Relaxed crystal structures

CSb3 (Pmma), relaxed in r2SCAN+rVV10:
{"group": "Pmma", "cell": {"a": 4.199, "b": 9.381, "c": 11.525}, "sites": [["C", "4i", 0.0859, 0, 0.0533], ["Sb", "2e", 0.25, 0, 0.4153], ["Sb", "2e", 0.25, 0, 0.8053], ["Sb", "4k", 0.25, 0.3268, 0.378], ["Sb", "4k", 0.25, 0.3241, 0.7916]]}

CSb3 (P-3m1), relaxed in r2SCAN+rVV10:
{"group": "P-3m1", "cell": {"a": 4.272, "c": 39.5}, "sites": [["C", "6g", 0.3333, 0, 0], ["Sb", "2d", "1/3", "2/3", 0.5194], ["Sb", "2c", 0, 0, 0.5779], ["Sb", "2d", "2/3", "1/3", 0.6166], ["Sb", "2d", "1/3", "2/3", 0.6752], ["Sb", "2c", 0, 0, 0.7139], ["Sb", "2d", "2/3", "1/3", 0.7726], ["Sb", "2d", "1/3", "2/3", 0.8113], ["Sb", "2c", 0, 0, 0.8706], ["Sb", "2d", "2/3", "1/3", 0.9095]]}

CSb3 (P321), relaxed in r2SCAN+rVV10:
{"group": "P321", "cell": {"a": 4.281, "c": 115.022}, "sites": [["C", "1a", 0, 0, 0], ["C", "2d", "1/3", "2/3", 0], ["C", "3e", 0.3333, 0, 0], ["C", "6g", 0.3334, 0.0001, 0.0291], ["C", "6g", 0.6667, 0.0001, 0.0291], ["Sb", "2d", "1/3", "2/3", 0.5066], ["Sb", "2c", 0, 0, 0.5267], ["Sb", "2d", "2/3", "1/3", 0.5399], ["Sb", "2d", "1/3", "2/3", 0.56], ["Sb", "2c", 0, 0, 0.5733], ["Sb", "2d", "2/3", "1/3", 0.5933], ["Sb", "2d", "1/3", "2/3", 0.6066], ["Sb", "2c", 0, 0, 0.6266], ["Sb", "2d", "2/3", "1/3", 0.6399], ["Sb", "2d", "1/3", "2/3", 0.6599], ["Sb", "2c", 0, 0, 0.6732], ["Sb", "2d", "2/3", "1/3", 0.6932], ["Sb", "2d", "1/3", "2/3", 0.7065], ["Sb", "2c", 0, 0, 0.7265], ["Sb", "2d", "2/3", "1/3", 0.7398], ["Sb", "2d", "1/3", "2/3", 0.7598], ["Sb", "2c", 0, 0, 0.7731], ["Sb", "2d", "2/3", "1/3", 0.7931], ["Sb", "2d", "1/3", "2/3", 0.8064], ["Sb", "2c", 0, 0, 0.8265], ["Sb", "2d", "2/3", "1/3", 0.8397], ["Sb", "2d", "1/3", "2/3", 0.8598], ["Sb", "2c", 0, 0, 0.8731], ["Sb", "2d", "2/3", "1/3", 0.8932], ["Sb", "2d", "1/3", "2/3", 0.9064], ["Sb", "2c", 0, 0, 0.9268], ["Sb", "2d", "2/3", "1/3", 0.9401]]}

CSb3 (C2/m), relaxed in r2SCAN+rVV10:
{"group": "C2/m", "cell": {"a": 16.016, "b": 3.354, "c": 8.777, "beta": 116.73}, "sites": [["C", "4i", 0.1506, 0, 0.168], ["Sb", "4i", 0.5662, 0, 0.1842], ["Sb", "4i", 0.1629, 0, 0.9291], ["Sb", "4i", 0.2885, 0, 0.3926]]}

CSb3 (C2/m), relaxed in r2SCAN+rVV10:
{"group": "C2/m", "cell": {"a": 26.529, "b": 4.346, "c": 4.529, "beta": 117.77}, "sites": [["C", "4i", 0.0258, 0, 0.0508], ["Sb", "4i", 0.1141, 0, 0.2703], ["Sb", "4i", 0.6194, 0, 0.849], ["Sb", "4i", 0.7414, 0, 0.1901]]}

CSb3 (C2/m), relaxed in r2SCAN+rVV10:
{"group": "C2/m", "cell": {"a": 24.149, "b": 4.241, "c": 19.215, "beta": 123.15}, "sites": [["C", "8j", 0.2718, 0.3315, 0.9926], ["C", "8j", 0.3154, 0.1624, 0.9775], ["Sb", "4i", 0.1541, 0, 0.7761], ["Sb", "4i", 0.0706, 0, 0.5974], ["Sb", "4i", 0.4173, 0, 0.2056], ["Sb", "4i", 0.5332, 0, 0.3768], ["Sb", "4i", 0.643, 0, 0.579], ["Sb", "4i", 0.7614, 0, 0.7549], ["Sb", "4i", 0.8725, 0, 0.9573], ["Sb", "4i", 0.9853, 0, 0.1342], ["Sb", "4i", 0.0984, 0, 0.3449], ["Sb", "4i", 0.2166, 0, 0.5145], ["Sb", "4i", 0.3272, 0, 0.725], ["Sb", "4i", 0.4483, 0, 0.8937]]}

CSb3 (P321), relaxed in r2SCAN+rVV10:
{"group": "P321", "cell": {"a": 4.272, "c": 39.622}, "sites": [["C", "1a", 0, 0, 0], ["C", "2d", "1/3", "2/3", -0.0002], ["C", "3e", 0.3334, 0, 0], ["Sb", "2d", "1/3", "2/3", 0.5193], ["Sb", "2c", 0, 0, 0.5776], ["Sb", "2d", "2/3", "1/3", 0.6162], ["Sb", "2d", "1/3", "2/3", 0.6746], ["Sb", "2c", 0, 0, 0.7133], ["Sb", "2d", "2/3", "1/3", 0.7718], ["Sb", "2d", "1/3", "2/3", 0.8103], ["Sb", "2c", 0, 0, 0.8695], ["Sb", "2d", "2/3", "1/3", 0.9082]]}

C4Sb (C2/m), relaxed in r2SCAN+rVV10:
{"group": "C2/m", "cell": {"a": 15.284, "b": 4.201, "c": 5.481, "beta": 118.6}, "sites": [["C", "8j", 0.2794, 0.3313, 0.9528], ["C", "8j", 0.3387, 0.1637, 0.8579], ["Sb", "4i", 0.9153, 0, 0.7278]]}

CSb3 (P-3m1), relaxed in r2SCAN+rVV10:
{"group": "P-3m1", "cell": {"a": 4.253, "c": 40.653}, "sites": [["C", "6g", 0.3333, 0, 0], ["Sb", "2c", 0, 0, 0.1839], ["Sb", "2c", 0, 0, 0.3176], ["Sb", "2c", 0, 0, 0.4232], ["Sb", "2d", "1/3", "2/3", 0.0878], ["Sb", "2d", "1/3", "2/3", 0.2216], ["Sb", "2d", "1/3", "2/3", 0.385], ["Sb", "2d", "1/3", "2/3", 0.519], ["Sb", "2d", "1/3", "2/3", 0.7205], ["Sb", "2d", "1/3", "2/3", 0.8742]]}
